Relaxed structures: Cs2HgPo2

In Cs2HgPo2, every Po atom was replaced by S, Se or Te. Each began in the structure of Cs2HgPo2, and the atoms and the lattice relaxed within its symmetry.

Cs2HgSe2 (C2/m), relaxed in PBEsol (VASP):
{"group": "C2/m", "cell": {"a": 15.889, "b": 5.613, "c": 4.723, "beta": 92.53}, "sites": [["Cs", "4i", 0.1628, 0.5, 0.4858], ["Hg", "2a", 0, 0, 0], ["Se", "4i", 0.1529, 0, 0.9846]]}

Cs2HgSe2 (C2/m), held on the lattice of Cs2HgPo2, relaxed in PBEsol (VASP):
{"group": "C2/m", "cell": {"a": 16.88, "b": 5.837, "c": 5.296, "beta": 100.59}, "sites": [["Cs", "4i", 0.1521, 0.5, 0.7197], ["Hg", "2a", 0, 0, 0], ["Se", "4i", 0.1389, 0, 0.2268]]}
